Relaxed crystal structures

MoSi31 (Cm), relaxed in r2SCAN:
{"group": "Cm", "cell": {"a": 12.716, "b": 15.368, "c": 9.206, "beta": 133.67}, "sites": [["Mo", "2a", 0, 0, 0], ["Si", "2a", 0.0876, 0, 0.6669], ["Si", "2a", 0.1947, 0, 0.0016], ["Si", "2a", 0.2749, 0, 0.6679], ["Si", "2a", 0.5044, 0, 0.001], ["Si", "2a", 0.5834, 0, 0.6647], ["Si", "2a", 0.6915, 0, 0.0011], ["Si", "2a", 0.7625, 0, 0.6522], ["Si", "4b", 0.0037, 0.2498, 0.0002], ["Si", "4b", 0.0241, 0.3746, 0.1658], ["Si", "4b", 0.0247, 0.1298, 0.1762], ["Si", "4b", 0.087, 0.2501, 0.6682], ["Si", "4b", 0.1902, 0.2494, 0.001], ["Si", "4b", 0.2527, 0.374, 0.4987], ["Si", "4b", 0.2557, 0.1258, 0.5047], ["Si", "4b", 0.2743, 0.2507, 0.6694], ["Si", "4b", 0.3359, 0.3739, 0.1694], ["Si", "4b", 0.3387, 0.1255, 0.1683], ["Si", "4b", 0.4397, 0.1257, 0.5002], ["Si", "4b", 0.4409, 0.3751, 0.5025]]}

TaSi31 (Cm), relaxed in r2SCAN:
{"group": "Cm", "cell": {"a": 12.748, "b": 15.334, "c": 9.238, "beta": 133.57}, "sites": [["Ta", "2a", 0, 0, 0], ["Si", "2a", 0.0876, 0, 0.6721], ["Si", "2a", 0.3147, 0, 0.0085], ["Si", "2a", 0.3974, 0, 0.6749], ["Si", "2a", 0.5008, 0, 0.0068], ["Si", "2a", 0.5833, 0, 0.6733], ["Si", "2a", 0.8079, 0, 0.0103], ["Si", "2a", 0.8907, 0, 0.6472], ["Si", "4b", 0.0649, 0.1259, 0.5061], ["Si", "4b", 0.0675, 0.3749, 0.5102], ["Si", "4b", 0.0864, 0.2498, 0.6758], ["Si", "4b", 0.1436, 0.373, 0.1696], ["Si", "4b", 0.1613, 0.1301, 0.1883], ["Si", "4b", 0.2487, 0.3735, 0.5008], ["Si", "4b", 0.2551, 0.1265, 0.5137], ["Si", "4b", 0.3154, 0.2512, 0.0072], ["Si", "4b", 0.3328, 0.3737, 0.1759], ["Si", "4b", 0.3408, 0.1266, 0.178], ["Si", "4b", 0.4003, 0.2516, 0.6763], ["Si", "4b", 0.4999, 0.2526, 0.0047]]}

AuSi31 (Cm), relaxed in r2SCAN:
{"group": "Cm", "cell": {"a": 12.826, "b": 15.311, "c": 9.136, "beta": 134.06}, "sites": [["Au", "2a", 0, 0, 0], ["Si", "2a", 0.0806, 0, 0.674], ["Si", "2a", 0.1916, 0, 0.0129], ["Si", "2a", 0.2602, 0, 0.6642], ["Si", "2a", 0.4913, 0, 0.0025], ["Si", "2a", 0.5656, 0, 0.6641], ["Si", "2a", 0.6766, 0, 0.0042], ["Si", "2a", 0.7529, 0, 0.6755], ["Si", "4b", 0.0173, 0.3748, 0.1763], ["Si", "4b", 0.0741, 0.25, 0.669], ["Si", "4b", 0.178, 0.2482, 0.0041], ["Si", "4b", 0.2353, 0.1243, 0.4907], ["Si", "4b", 0.2477, 0.3764, 0.5143], ["Si", "4b", 0.2584, 0.2483, 0.6665], ["Si", "4b", 0.3221, 0.3738, 0.1702], ["Si", "4b", 0.3313, 0.1255, 0.1707], ["Si", "4b", 0.4245, 0.1264, 0.4997], ["Si", "4b", 0.4304, 0.3763, 0.509], ["Si", "4b", 0.4918, 0.2499, 0.0012], ["Si", "4b", 0.4996, 0.3735, 0.1583]]}

AuSi31 (Cm), relaxed in r2SCANh:
{"group": "Cm", "cell": {"a": 12.817, "b": 15.307, "c": 9.122, "beta": 134.06}, "sites": [["Au", "2a", 0, 0, 0], ["Si", "2a", 0.0801, 0, 0.6738], ["Si", "2a", 0.1918, 0, 0.0133], ["Si", "2a", 0.2594, 0, 0.6634], ["Si", "2a", 0.4905, 0, 0.002], ["Si", "2a", 0.5644, 0, 0.6637], ["Si", "2a", 0.6759, 0, 0.004], ["Si", "2a", 0.7526, 0, 0.6772], ["Si", "4b", 0.0173, 0.3752, 0.177], ["Si", "4b", 0.0734, 0.2499, 0.6685], ["Si", "4b", 0.1775, 0.2481, 0.0037], ["Si", "4b", 0.2338, 0.1241, 0.4887], ["Si", "4b", 0.2479, 0.3764, 0.5153], ["Si", "4b", 0.2576, 0.248, 0.6658], ["Si", "4b", 0.3212, 0.3738, 0.1695], ["Si", "4b", 0.3309, 0.1256, 0.1704], ["Si", "4b", 0.4237, 0.1265, 0.4992], ["Si", "4b", 0.43, 0.3764, 0.5088], ["Si", "4b", 0.4911, 0.2492, 0.0005], ["Si", "4b", 0.4978, 0.3732, 0.1558]]}

WSi31 (Cm), relaxed in r2SCAN:
{"group": "Cm", "cell": {"a": 12.719, "b": 15.369, "c": 9.207, "beta": 133.68}, "sites": [["W", "2a", 0, 0, 0], ["Si", "2a", 0.0873, 0, 0.6661], ["Si", "2a", 0.1939, 0, 0.0009], ["Si", "2a", 0.2745, 0, 0.6672], ["Si", "2a", 0.5039, 0, 0.0004], ["Si", "2a", 0.5828, 0, 0.6643], ["Si", "2a", 0.691, 0, 0.0006], ["Si", "2a", 0.7631, 0, 0.6535], ["Si", "4b", 0.0033, 0.2499, 0.9997], ["Si", "4b", 0.0238, 0.1293, 0.1749], ["Si", "4b", 0.0238, 0.3747, 0.1654], ["Si", "4b", 0.0866, 0.2501, 0.6677], ["Si", "4b", 0.1898, 0.2493, 0.0004], ["Si", "4b", 0.2523, 0.374, 0.4984], ["Si", "4b", 0.2552, 0.1259, 0.5042], ["Si", "4b", 0.2738, 0.2507, 0.6689], ["Si", "4b", 0.3353, 0.3739, 0.1689], ["Si", "4b", 0.3385, 0.1255, 0.1678], ["Si", "4b", 0.4392, 0.1257, 0.4996], ["Si", "4b", 0.4405, 0.375, 0.5022]]}

RuSi31 (Cm), relaxed in r2SCAN:
{"group": "Cm", "cell": {"a": 12.663, "b": 15.298, "c": 9.165, "beta": 133.69}, "sites": [["Ru", "2a", 0, 0, 0], ["Si", "2a", 0.08, 0, 0.6673], ["Si", "2a", 0.3103, 0, 0.0008], ["Si", "2a", 0.3947, 0, 0.6682], ["Si", "2a", 0.497, 0, 0.0007], ["Si", "2a", 0.5823, 0, 0.6688], ["Si", "2a", 0.8163, 0, 0.0007], ["Si", "2a", 0.8949, 0, 0.671], ["Si", "4b", 0.0603, 0.1251, 0.5011], ["Si", "4b", 0.06, 0.3751, 0.5003], ["Si", "4b", 0.0803, 0.2501, 0.6671], ["Si", "4b", 0.1416, 0.1234, 0.1648], ["Si", "4b", 0.1447, 0.3751, 0.1678], ["Si", "4b", 0.2466, 0.1243, 0.5002], ["Si", "4b", 0.2472, 0.3747, 0.5016], ["Si", "4b", 0.31, 0.2499, 0.0006], ["Si", "4b", 0.3299, 0.1251, 0.1674], ["Si", "4b", 0.3313, 0.3755, 0.1669], ["Si", "4b", 0.3932, 0.2496, 0.6666], ["Si", "4b", 0.4962, 0.2501, 0.9998]]}

NbSi31 (Cm), relaxed in r2SCAN:
{"group": "Cm", "cell": {"a": 12.751, "b": 15.325, "c": 9.244, "beta": 133.58}, "sites": [["Nb", "2a", 0, 0, 0], ["Si", "2a", 0.0894, 0, 0.6748], ["Si", "2a", 0.3165, 0, 0.0115], ["Si", "2a", 0.3997, 0, 0.6786], ["Si", "2a", 0.5029, 0, 0.0102], ["Si", "2a", 0.5856, 0, 0.6769], ["Si", "2a", 0.8095, 0, 0.0142], ["Si", "2a", 0.8914, 0, 0.6467], ["Si", "4b", 0.0021, 0.2467, 0.0082], ["Si", "4b", 0.0669, 0.126, 0.5093], ["Si", "4b", 0.0694, 0.375, 0.5134], ["Si", "4b", 0.0886, 0.2498, 0.6791], ["Si", "4b", 0.1454, 0.3726, 0.1727], ["Si", "4b", 0.1645, 0.1298, 0.1932], ["Si", "4b", 0.2504, 0.3734, 0.5035], ["Si", "4b", 0.2573, 0.1266, 0.5174], ["Si", "4b", 0.3175, 0.2513, 0.0106], ["Si", "4b", 0.3347, 0.3737, 0.1794], ["Si", "4b", 0.3428, 0.1266, 0.1811], ["Si", "4b", 0.4026, 0.2517, 0.6799]]}

AgSi31 (Cm), relaxed in r2SCAN:
{"group": "Cm", "cell": {"a": 12.836, "b": 15.313, "c": 9.15, "beta": 134.06}, "sites": [["Ag", "2a", 0, 0, 0], ["Si", "2a", 0.0846, 0, 0.6778], ["Si", "2a", 0.1948, 0, 0.0152], ["Si", "2a", 0.2636, 0, 0.667], ["Si", "2a", 0.4946, 0, 0.0053], ["Si", "2a", 0.5677, 0, 0.6661], ["Si", "2a", 0.6797, 0, 0.0066], ["Si", "2a", 0.7503, 0, 0.669], ["Si", "4b", 0.0038, 0.1282, 0.1653], ["Si", "4b", 0.02, 0.3745, 0.1781], ["Si", "4b", 0.0773, 0.2499, 0.6719], ["Si", "4b", 0.1813, 0.2479, 0.0068], ["Si", "4b", 0.2391, 0.1245, 0.4947], ["Si", "4b", 0.2503, 0.376, 0.5156], ["Si", "4b", 0.2617, 0.2485, 0.6696], ["Si", "4b", 0.3251, 0.3736, 0.1735], ["Si", "4b", 0.3344, 0.1252, 0.1731], ["Si", "4b", 0.4273, 0.1266, 0.5018], ["Si", "4b", 0.4339, 0.3765, 0.5122], ["Si", "4b", 0.495, 0.2503, 0.0036]]}
